Relaxed structures: I41/amd CaCrO4(101) on F-43m GaSb(110)

3 cells of CaCrO4(101) on 4 of GaSb(110), with [1-1-1] along [001]; the film is strained by +4.5% and −2.2% in the plane and −1.1% along its normal. The learned potential PET-MAD placed the film on the substrate, for up to three pairs of terminations. DFT then relaxed up to 6 Å on each side of the interface, with the rest of the substrate held and the rest of the film rigid, and the same atoms of each slab alone.

The interface (24 Ca, 24 Cr, 44 Ga, 96 O and 44 Sb atoms), relaxed in r2SCAN+rVV10:
232
Lattice="0 6.1097 0 -17.2809 0 0 0 0 57.6" pbc="T T F"
Sb -15.126 1.736 6.905
Sb -10.806 1.736 6.905
Sb -6.486 1.736 6.905
Sb -2.166 1.736 6.905
Ga -12.968 0.458 7.685
Ga -8.648 0.458 7.685
Ga -4.328 0.458 7.685
Ga -0.007 0.458 7.685
Ga -15.116 3.026 9.242
Ga -10.796 3.026 9.242
Ga -6.476 3.026 9.242
Ga -2.155 3.026 9.242
Sb -17.278 4.568 9.37
Sb -12.958 4.568 9.37
Sb -8.637 4.568 9.37
Sb -4.317 4.568 9.37
Ga -17.278 0.015 11.513
Ga -12.958 0.015 11.513
Ga -8.637 0.015 11.513
Ga -4.317 0.015 11.513
Sb -15.118 1.552 11.477
Sb -10.797 1.552 11.477
Sb -6.477 1.552 11.477
Sb -2.157 1.552 11.477
Ga -15.121 3.055 13.659
Ga -10.801 3.055 13.659
Ga -6.48 3.055 13.659
Ga -2.16 3.055 13.659
Sb -12.961 4.582 13.659
Sb -8.64 4.582 13.659
Sb -4.32 4.582 13.659
Sb 0 4.582 13.659
Ga -12.961 0 15.819
Ga -8.64 0 15.819
Ga -4.32 0 15.819
Ga 0 0 15.819
Sb -15.121 1.527 15.819
Sb -10.801 1.527 15.819
Sb -6.48 1.527 15.819
Sb -2.16 1.527 15.819
Ga -15.121 3.055 17.979
Ga -10.801 3.055 17.979
Ga -6.48 3.055 17.979
Ga -2.16 3.055 17.979
Sb -12.961 4.582 17.979
Sb -8.64 4.582 17.979
Sb -4.32 4.582 17.979
Sb 0 4.582 17.979
Ga -12.961 0 20.139
Ga -8.64 0 20.139
Ga -4.32 0 20.139
Ga 0 0 20.139
Sb -15.121 1.527 20.139
Sb -10.801 1.527 20.139
Sb -6.48 1.527 20.139
Sb -2.16 1.527 20.139
Ga -15.121 3.055 22.299
Ga -10.801 3.055 22.299
Ga -6.48 3.055 22.299
Ga -2.16 3.055 22.299
Sb -12.961 4.582 22.299
Sb -8.64 4.582 22.299
Sb -4.32 4.582 22.299
Sb 0 4.582 22.299
Ga -8.636 0.071 24.389
Sb -10.831 1.529 24.44
Sb -6.415 1.497 24.418
Ga -13.008 6.105 24.449
Sb -15.159 1.514 24.493
Sb -2.151 1.587 24.545
Ga -4.233 6.072 24.488
Ga -0.038 6.083 24.479
Ga -6.397 3.081 26.506
Sb -8.582 4.569 26.487
Ga -10.792 3.096 26.579
Sb -13.05 4.469 26.572
Sb -0.006 4.553 26.642
Sb -4.271 4.643 26.718
Ga -15.216 2.897 26.771
Ga -2.133 2.974 26.882
Ga -8.276 0.38 28.217
Ga -13.278 0.258 28.33
Sb -10.793 1.234 28.497
Ga -4.401 0.449 28.624
Ga -17.236 0.001 28.777
Sb -6.515 2.102 28.933
Sb -2.087 1.621 29.191
Sb -15.194 1.72 29.206
O -10.691 2.508 30.037
O -16.86 4.637 29.991
O -4.94 5.672 30.234
Cr -10.991 2.506 31.727
Cr -16.813 4.598 31.673
Cr -5.181 0.102 31.793
O -6.111 1.435 31.799
O -11.955 3.777 32.005
O -0.386 5.896 32.107
O -11.675 1.07 32.243
O -0.163 3.202 32.319
O -15.264 4.685 32.275
O -3.716 0.381 32.506
O -9.512 2.563 32.5
O -5.877 4.969 32.628
Ca -1.686 1.486 32.982
Ca -7.37 3.27 32.973
Ca -13.185 5.522 32.983
Ca -9.852 0.752 34.141
Ca -15.61 2.833 34.114
Ca -4.044 4.76 34.225
O -7.669 1.488 34.429
O -5.545 2.975 34.435
O -13.489 3.667 34.446
O -17.144 1.155 34.488
O -11.364 5.153 34.458
O -1.932 5.693 34.467
O -14.148 0.708 34.692
O -2.636 2.766 34.7
O -8.355 4.695 34.695
O -11.08 2.468 35.087
O -16.775 4.564 35.079
O -5.264 0.361 35.172
Cr -6.229 1.701 35.222
Cr -12.023 3.826 35.199
Cr -0.474 5.896 35.199
Cr -14.3 0.949 36.331
Cr -2.776 2.982 36.347
Cr -8.526 4.998 36.314
O -9.462 0.248 36.423
O -15.23 2.305 36.458
O -3.712 4.329 36.504
O -0.691 0.012 36.79
O -6.452 2.049 36.79
O -12.212 4.085 36.79
O -12.858 1.066 37.099
O -3.398 1.7 37.136
O -1.338 3.103 37.099
O -9.159 3.737 37.136
O -7.098 5.139 37.099
O -14.919 5.773 37.136
Ca -5.013 0.024 37.512
Ca -10.774 2.06 37.512
Ca -16.534 4.097 37.512
Ca -1.547 1.227 38.666
Ca -7.307 3.264 38.666
Ca -13.068 5.301 38.666
O -8.925 1.59 39.046
O -14.685 3.627 39.046
O -3.164 5.663 39.046
O -10.981 0.179 39.074
O -16.741 2.215 39.074
O -5.221 4.252 39.074
O -5.874 1.235 39.388
O -11.634 3.272 39.388
O -0.113 5.309 39.388
O -14.31 1.009 39.755
O -2.789 3.046 39.755
O -8.55 5.082 39.755
Cr -9.539 0.306 39.853
Cr -15.299 2.343 39.853
Cr -3.778 4.38 39.853
Cr -6.071 1.523 41
Cr -11.832 3.559 41
Cr -0.311 5.596 41
O -1.298 0.822 41.098
O -7.058 2.858 41.098
O -12.819 4.895 41.098
O -9.741 0.59 41.465
O -15.501 2.627 41.465
O -3.98 4.664 41.465
O -6.687 0.242 41.811
O -4.627 1.644 41.774
O -12.448 2.279 41.811
O -10.387 3.681 41.774
O -0.927 4.315 41.811
O -16.147 5.717 41.774
Ca -14.062 0.602 42.187
Ca -2.542 2.639 42.187
Ca -8.302 4.675 42.187
Ca -10.596 1.806 43.341
Ca -16.357 3.842 43.341
Ca -4.836 5.879 43.341
O -12.214 0.132 43.721
O -2.749 0.757 43.749
O -0.693 2.168 43.721
O -8.509 2.793 43.749
O -6.453 4.205 43.721
O -14.27 4.83 43.749
O -14.923 1.814 44.063
O -3.402 3.85 44.063
O -9.163 5.887 44.063
O -6.142 1.582 44.405
O -11.903 3.618 44.405
O -0.382 5.655 44.405
Cr -1.319 0.894 44.532
Cr -7.079 2.93 44.532
Cr -12.84 4.967 44.532
Cr -9.375 0.068 45.646
Cr -15.135 2.104 45.646
Cr -3.614 4.141 45.646
O -10.331 1.406 45.722
O -16.091 3.442 45.722
O -4.57 5.479 45.722
O -1.493 1.166 46.144
O -7.253 3.202 46.144
O -13.013 5.239 46.144
O -7.928 0.274 46.382
O -15.803 0.801 46.377
O -13.688 2.311 46.382
O -4.282 2.838 46.377
O -2.168 4.348 46.382
O -10.043 4.875 46.377
Ca -5.758 1.062 46.773
Ca -11.518 3.099 46.773
Ca -17.278 5.135 46.773
Ca -13.988 0.485 47.962
Ca -2.467 2.521 47.962
Ca -8.227 4.558 47.962
O -3.957 0.81 48.389
O -11.883 1.327 48.392
O -9.717 2.847 48.389
O -0.363 3.363 48.392
O -15.477 4.883 48.389
O -6.123 5.4 48.392
O -9.454 0.163 48.875
O -15.214 2.199 48.875
O -3.693 4.236 48.875
Cr -10.376 1.484 49.132
Cr -16.136 3.52 49.132
Cr -4.616 5.557 49.132
O -10.533 1.714 50.678
O -16.294 3.751 50.678
O -4.773 5.787 50.678

The strained slab of I41/amd CaCrO4(101) alone (24 Ca, 24 Cr and 96 O atoms), relaxed in r2SCAN+rVV10:
144
Lattice="0 6.1097 0 -17.2809 0 0 0 0 33.6" pbc="T T F"
O -5.023 0.033 6.556
O -10.783 2.069 6.556
O -16.546 4.106 6.556
Cr -5.203 0.295 8.092
Cr -10.963 2.332 8.091
Cr -16.724 4.369 8.092
O -6.13 1.623 8.323
O -11.89 3.66 8.323
O -0.368 5.698 8.323
O -3.699 0.455 8.846
O -9.459 2.492 8.846
O -15.219 4.527 8.845
O -11.625 0.975 8.852
O -0.106 3.014 8.854
O -5.865 5.049 8.853
Ca -1.586 1.288 9.241
Ca -7.346 3.324 9.24
Ca -13.107 5.361 9.24
Ca -9.835 0.736 10.449
Ca -15.596 2.772 10.449
Ca -4.075 4.809 10.449
O -7.658 1.512 10.838
O -13.418 3.549 10.838
O -1.897 5.585 10.838
O -17.069 0.996 10.854
O -5.548 3.032 10.854
O -11.309 5.069 10.854
O -14.096 0.61 11.086
O -2.575 2.647 11.086
O -8.335 4.683 11.086
O -5.253 0.389 11.519
O -11.014 2.425 11.519
O -16.773 4.462 11.519
Cr -6.215 1.725 11.583
Cr -11.975 3.762 11.582
Cr -0.454 5.798 11.582
Cr -14.273 0.899 12.692
Cr -2.752 2.936 12.692
Cr -8.512 4.972 12.692
O -9.444 0.214 12.818
O -15.204 2.251 12.818
O -3.684 4.287 12.818
O -6.434 2.014 13.164
O -12.194 4.051 13.164
O -0.674 6.088 13.164
O -12.841 1.031 13.473
O -3.381 1.666 13.51
O -1.32 3.068 13.473
O -9.141 3.702 13.51
O -7.081 5.104 13.473
O -14.902 5.739 13.51
Ca -10.756 2.026 13.886
Ca -16.516 4.062 13.886
Ca -4.996 6.099 13.886
Ca -1.53 1.193 15.04
Ca -7.29 3.229 15.04
Ca -13.05 5.266 15.04
O -10.963 0.144 15.448
O -8.907 1.556 15.42
O -16.724 2.181 15.448
O -14.668 3.592 15.42
O -5.203 4.217 15.448
O -3.147 5.629 15.42
O -5.856 1.201 15.762
O -11.617 3.237 15.762
O -0.096 5.274 15.762
O -14.292 0.975 16.129
O -2.772 3.011 16.129
O -8.532 5.048 16.129
Cr -9.521 0.272 16.227
Cr -15.281 2.308 16.227
Cr -3.761 4.345 16.227
Cr -6.054 1.488 17.374
Cr -11.814 3.525 17.374
Cr -0.294 5.561 17.374
O -1.281 0.787 17.473
O -7.041 2.824 17.473
O -12.801 4.86 17.473
O -9.723 0.556 17.839
O -15.483 2.592 17.839
O -3.963 4.629 17.839
O -4.609 1.61 18.148
O -10.37 3.646 18.148
O -16.13 5.683 18.148
O -6.67 0.207 18.185
O -12.43 2.244 18.185
O -0.91 4.28 18.185
Ca -14.045 0.567 18.561
Ca -2.525 2.604 18.561
Ca -8.285 4.641 18.561
Ca -10.579 1.771 19.715
Ca -16.339 3.808 19.715
Ca -4.819 5.844 19.715
O -12.196 0.097 20.095
O -2.732 0.722 20.123
O -0.676 2.134 20.095
O -8.492 2.759 20.123
O -6.436 4.17 20.095
O -14.252 4.795 20.123
O -14.906 1.779 20.437
O -3.385 3.816 20.437
O -9.145 5.852 20.437
O -6.125 1.547 20.779
O -11.885 3.584 20.779
O -0.365 5.62 20.779
Cr -1.302 0.859 20.907
Cr -7.062 2.896 20.907
Cr -12.822 4.932 20.907
Cr -9.357 0.033 22.02
Cr -15.118 2.07 22.02
Cr -3.597 4.106 22.02
O -10.313 1.371 22.096
O -16.073 3.408 22.096
O -4.553 5.444 22.096
O -1.475 1.131 22.518
O -7.236 3.168 22.518
O -12.996 5.204 22.518
O -7.911 0.24 22.756
O -15.786 0.767 22.751
O -13.671 2.276 22.756
O -4.265 2.804 22.751
O -2.151 4.313 22.756
O -10.025 4.84 22.751
Ca -5.74 1.028 23.148
Ca -11.501 3.064 23.148
Ca -17.261 5.101 23.148
Ca -13.97 0.45 24.336
Ca -2.45 2.487 24.336
Ca -8.21 4.523 24.336
O -3.939 0.776 24.763
O -11.866 1.292 24.766
O -9.699 2.812 24.763
O -0.345 3.329 24.766
O -15.46 4.849 24.763
O -6.106 5.365 24.766
O -9.436 0.128 25.249
O -15.197 2.164 25.249
O -3.676 4.201 25.249
Cr -10.359 1.449 25.506
Cr -16.119 3.486 25.506
Cr -4.598 5.522 25.506
O -10.516 1.68 27.052
O -16.276 3.716 27.052
O -4.756 5.753 27.052

The interface (24 Ca, 24 Cr, 44 Ga, 96 O and 44 Sb atoms), relaxed in r2SCAN+rVV10:
232
Lattice="0 6.1097 0 -17.2809 0 0 0 0 56" pbc="T T F"
Sb -15.126 1.736 7.231
Sb -10.806 1.736 7.231
Sb -6.486 1.736 7.231
Sb -2.166 1.736 7.231
Ga -12.968 0.458 8.011
Ga -8.648 0.458 8.011
Ga -4.328 0.458 8.011
Ga -0.007 0.458 8.011
Ga -15.116 3.026 9.569
Ga -10.796 3.026 9.569
Ga -6.476 3.026 9.569
Ga -2.155 3.026 9.569
Sb -17.278 4.568 9.697
Sb -12.958 4.568 9.697
Sb -8.637 4.568 9.697
Sb -4.317 4.568 9.697
Ga -17.278 0.015 11.84
Ga -12.958 0.015 11.84
Ga -8.637 0.015 11.84
Ga -4.317 0.015 11.84
Sb -15.118 1.552 11.804
Sb -10.797 1.552 11.804
Sb -6.477 1.552 11.804
Sb -2.157 1.552 11.804
Ga -15.121 3.055 13.986
Ga -10.801 3.055 13.986
Ga -6.48 3.055 13.986
Ga -2.16 3.055 13.986
Sb -12.961 4.582 13.986
Sb -8.64 4.582 13.986
Sb -4.32 4.582 13.986
Sb 0 4.582 13.986
Ga -12.961 0 16.146
Ga -8.64 0 16.146
Ga -4.32 0 16.146
Ga 0 0 16.146
Sb -15.121 1.527 16.146
Sb -10.801 1.527 16.146
Sb -6.48 1.527 16.146
Sb -2.16 1.527 16.146
Ga -15.121 3.055 18.306
Ga -10.801 3.055 18.306
Ga -6.48 3.055 18.306
Ga -2.16 3.055 18.306
Sb -12.961 4.582 18.306
Sb -8.64 4.582 18.306
Sb -4.32 4.582 18.306
Sb 0 4.582 18.306
Ga -12.961 0 20.466
Ga -8.64 0 20.466
Ga -4.32 0 20.466
Ga 0 0 20.466
Sb -15.121 1.527 20.466
Sb -10.801 1.527 20.466
Sb -6.48 1.527 20.466
Sb -2.16 1.527 20.466
Ga -15.121 3.055 22.626
Ga -10.801 3.055 22.626
Ga -6.48 3.055 22.626
Ga -2.16 3.055 22.626
Sb -12.961 4.582 22.626
Sb -8.64 4.582 22.626
Sb -4.32 4.582 22.626
Sb 0 4.582 22.626
Ga -12.954 0.017 24.753
Ga -8.629 0.011 24.761
Sb -15.138 1.513 24.767
Sb -10.794 1.532 24.787
Sb -6.449 1.515 24.771
Sb -2.171 1.544 24.805
Ga -4.302 6.072 24.848
Ga -0.026 6.101 24.795
Ga -15.126 3.033 26.922
Ga -6.417 3.008 26.945
Sb -12.945 4.529 26.873
Sb -8.607 4.505 26.866
Ga -10.774 3.004 26.994
Ga -2.207 3.003 27.026
Sb -0.024 4.562 26.978
Sb -4.315 4.61 27.099
Ga -12.943 0.42 28.522
Ga -8.664 0.391 28.513
Ga -17.227 0.457 28.703
Ga -4.341 0.181 29.242
Sb -6.521 1.718 29.234
Sb -10.814 1.689 29.308
Sb -2.159 1.697 29.323
Sb -15.043 1.806 29.293
O -4.225 5.6 31.125
Ca -8.475 1.799 31.843
O -9.86 3.562 31.848
Ca -2.74 3.764 31.8
O -12.075 4.994 31.765
Ca -14.24 5.709 31.924
O -0.608 2.942 32.001
O -6.4 0.742 32.095
O -15.889 1.203 32.12
O -12.906 1.621 32.345
O -1.451 5.74 32.3
Cr -4.854 0.465 32.43
O -6.922 3.608 32.372
O -4.026 1.899 32.527
O -9.725 0.03 32.555
O -15.409 3.859 32.593
Cr -10.669 4.766 32.575
Cr -16.484 2.59 32.744
Cr -12.961 1.403 33.939
Cr -1.456 5.488 33.897
O -4.765 5.862 33.876
Cr -7.15 3.431 33.954
O -13.862 0.018 34.125
O -8.205 2.164 34.096
O -2.377 4.111 34.06
O -10.909 4.423 34.164
O -16.716 2.403 34.355
O -17.227 5.354 34.525
O -11.457 1.288 34.597
O -7.727 4.822 34.629
O -2.093 0.664 34.696
O -13.617 2.702 34.7
O -5.729 3.14 34.733
Ca -9.432 0.257 35.04
Ca -3.613 2.326 35.072
Ca -15.203 4.323 35.078
Ca -11.672 3.177 36.135
Ca -0.157 1.105 36.182
Ca -5.92 5.155 36.189
O -15.358 0.106 36.597
O -7.542 0.732 36.569
O -9.598 2.143 36.597
O -1.782 2.768 36.569
O -3.838 4.179 36.597
O -13.302 4.805 36.569
O -4.491 1.086 36.911
O -16.012 3.123 36.911
O -10.251 5.159 36.911
O -12.927 1.312 37.278
O -7.167 3.349 37.278
O -1.406 5.386 37.278
Cr -8.156 2.015 37.376
Cr -2.396 4.052 37.376
Cr -13.916 6.088 37.376
Cr -4.689 0.799 38.523
Cr -16.209 2.836 38.523
Cr -10.449 4.872 38.523
O -17.196 1.5 38.621
O -11.436 3.537 38.621
O -5.676 5.573 38.621
O -8.358 1.731 38.988
O -2.597 3.768 38.988
O -14.118 5.804 38.988
O -11.065 0.043 39.334
O -3.244 0.678 39.297
O -5.305 2.08 39.334
O -14.764 2.714 39.297
O -16.825 4.116 39.334
O -9.004 4.751 39.297
Ca -12.68 1.72 39.71
Ca -6.919 3.756 39.71
Ca -1.159 5.793 39.71
Ca -9.213 0.516 40.864
Ca -3.453 2.553 40.864
Ca -14.974 4.589 40.864
O -16.591 0.153 41.244
O -10.831 2.19 41.244
O -5.071 4.226 41.244
O -1.366 1.565 41.272
O -12.887 3.601 41.272
O -7.127 5.638 41.272
O -13.54 0.508 41.586
O -7.78 2.545 41.586
O -2.02 4.581 41.586
O -4.695 0.734 41.953
O -16.216 2.771 41.953
O -10.456 4.807 41.953
Cr -17.205 1.437 42.051
Cr -11.445 3.474 42.051
Cr -5.684 5.51 42.051
Cr -13.738 0.221 43.197
Cr -7.978 2.258 43.197
Cr -2.217 4.294 43.197
O -8.964 0.922 43.296
O -3.204 2.958 43.296
O -14.725 4.995 43.296
O -0.126 1.153 43.663
O -11.647 3.19 43.663
O -5.886 5.226 43.663
O -12.293 0.1 43.972
O -14.354 1.502 44.009
O -6.533 2.136 43.972
O -8.593 3.538 44.009
O -0.773 4.173 43.972
O -2.833 5.575 44.009
Ca -4.465 1.113 44.413
Ca -15.985 3.15 44.413
Ca -10.225 5.186 44.413
Ca -12.47 1.998 45.516
Ca -6.71 4.035 45.516
Ca -0.95 6.071 45.516
O -2.567 1.542 45.945
O -14.087 3.579 45.945
O -8.327 5.616 45.945
O -10.44 1.007 45.952
O -4.68 3.044 45.952
O -16.2 5.08 45.952
O -16.796 2.005 46.408
O -11.035 4.042 46.408
O -5.275 6.078 46.408
O -13.767 0.153 46.472
O -8.007 2.189 46.472
O -2.246 4.226 46.472
Cr -8.966 0.841 46.654
Cr -3.205 2.878 46.654
Cr -14.726 4.915 46.654
Cr -17.003 1.693 48.004
Cr -11.243 3.729 48.004
Cr -5.483 5.766 48.004
O -0.685 0.331 48.059
O -12.206 2.367 48.059
O -6.446 4.404 48.059
O -9.09 0.663 48.249
O -3.329 2.699 48.249
O -14.85 4.736 48.249
Ca -13.463 0.58 48.664
O -15.578 1.416 48.743
Ca -7.703 2.617 48.664
O -9.818 3.452 48.743
Ca -1.942 4.654 48.664
O -4.057 5.489 48.743
O -6.213 0.903 48.758
O -0.453 2.939 48.758
O -11.974 4.976 48.758

The strained slab of I41/amd CaCrO4(101) alone (24 Ca, 24 Cr and 96 O atoms), relaxed in r2SCAN+rVV10:
144
Lattice="0 6.1097 0 -17.2809 0 0 0 0 30.24" pbc="T T F"
O -6.286 0.844 6.665
O -15.655 1.353 6.658
Ca -8.399 1.679 6.729
O -0.526 2.88 6.665
O -9.895 3.389 6.658
Ca -2.639 3.715 6.729
O -12.047 4.917 6.665
O -4.134 5.426 6.657
Ca -14.16 5.752 6.729
O -12.787 1.594 7.17
O -7.027 3.63 7.17
O -1.266 5.667 7.17
Cr -4.862 0.566 7.41
O -3.896 1.928 7.361
Cr -16.383 2.603 7.411
O -15.417 3.965 7.361
Cr -10.623 4.639 7.411
O -9.656 6.002 7.36
Cr -12.91 1.405 8.763
Cr -7.15 3.441 8.763
Cr -1.39 5.478 8.763
O -13.866 0.055 8.935
O -8.106 2.091 8.935
O -2.346 4.128 8.935
O -5.08 0.251 9.004
O -16.6 2.288 9.004
O -10.84 4.325 9.004
O -2.031 0.699 9.482
O -11.435 1.242 9.465
O -13.551 2.736 9.481
O -5.675 3.278 9.466
O -7.791 4.772 9.482
O -17.195 5.314 9.466
Ca -9.406 0.247 9.894
Ca -3.646 2.284 9.894
Ca -15.166 4.32 9.894
Ca -0.131 1.132 10.991
Ca -11.652 3.169 10.991
Ca -5.892 5.205 10.991
O -15.341 0.113 11.429
O -7.525 0.738 11.401
O -9.581 2.15 11.429
O -1.765 2.775 11.401
O -3.821 4.186 11.429
O -13.285 4.811 11.401
O -4.474 1.093 11.743
O -15.995 3.129 11.743
O -10.234 5.166 11.743
O -12.91 1.319 12.11
O -7.15 3.355 12.11
O -1.39 5.392 12.11
Cr -8.139 2.022 12.208
Cr -2.379 4.058 12.208
Cr -13.899 6.095 12.208
Cr -4.672 0.806 13.354
Cr -16.192 2.842 13.354
Cr -10.432 4.879 13.354
O -17.179 1.507 13.453
O -11.419 3.543 13.453
O -5.659 5.58 13.453
O -8.341 1.738 13.819
O -2.581 3.774 13.819
O -14.101 5.811 13.819
O -3.227 0.684 14.129
O -14.748 2.721 14.129
O -8.987 4.757 14.129
O -11.048 0.05 14.165
O -5.288 2.086 14.165
O -16.808 4.123 14.165
Ca -12.663 1.726 14.542
Ca -6.903 3.763 14.542
Ca -1.142 5.8 14.542
Ca -9.197 0.523 15.696
Ca -3.436 2.559 15.696
Ca -14.957 4.596 15.696
O -16.574 0.16 16.076
O -1.35 1.571 16.104
O -10.814 2.196 16.076
O -12.87 3.608 16.104
O -5.054 4.233 16.076
O -7.11 5.644 16.104
O -13.523 0.515 16.418
O -7.763 2.551 16.418
O -2.003 4.588 16.418
O -4.679 0.741 16.785
O -16.199 2.777 16.785
O -10.439 4.814 16.785
Cr -17.188 1.444 16.883
Cr -11.428 3.48 16.883
Cr -5.668 5.517 16.883
Cr -13.721 0.227 18.029
Cr -7.961 2.264 18.029
Cr -2.2 4.301 18.029
O -8.948 0.928 18.128
O -3.187 2.965 18.128
O -14.708 5.002 18.128
O -0.109 1.16 18.494
O -11.63 3.196 18.494
O -5.87 5.233 18.494
O -12.276 0.106 18.803
O -14.337 1.508 18.84
O -6.516 2.143 18.803
O -8.577 3.545 18.84
O -0.756 4.179 18.803
O -2.816 5.581 18.84
Ca -4.448 1.119 19.245
Ca -15.969 3.156 19.245
Ca -10.208 5.192 19.245
Ca -12.454 2.005 20.348
Ca -6.693 4.041 20.348
Ca -0.933 6.078 20.348
O -10.423 1.014 20.784
O -2.55 1.549 20.777
O -4.663 3.05 20.784
O -14.07 3.586 20.777
O -16.183 5.087 20.784
O -8.31 5.622 20.777
O -16.779 2.011 21.24
O -11.018 4.048 21.24
O -5.258 6.085 21.24
O -13.75 0.159 21.304
O -7.99 2.196 21.304
O -2.23 4.232 21.304
Cr -8.949 0.848 21.486
Cr -3.188 2.885 21.486
Cr -14.709 4.921 21.486
Cr -16.986 1.699 22.836
Cr -11.226 3.736 22.836
Cr -5.466 5.772 22.836
O -0.669 0.337 22.89
O -12.189 2.374 22.89
O -6.429 4.41 22.89
O -9.073 0.669 23.081
O -3.313 2.706 23.081
O -14.833 4.742 23.081
Ca -13.446 0.587 23.495
Ca -7.686 2.623 23.495
Ca -1.925 4.66 23.495
O -6.197 0.909 23.59
O -15.561 1.422 23.574
O -0.436 2.946 23.59
O -9.801 3.459 23.574
O -11.957 4.982 23.59
O -4.04 5.495 23.574
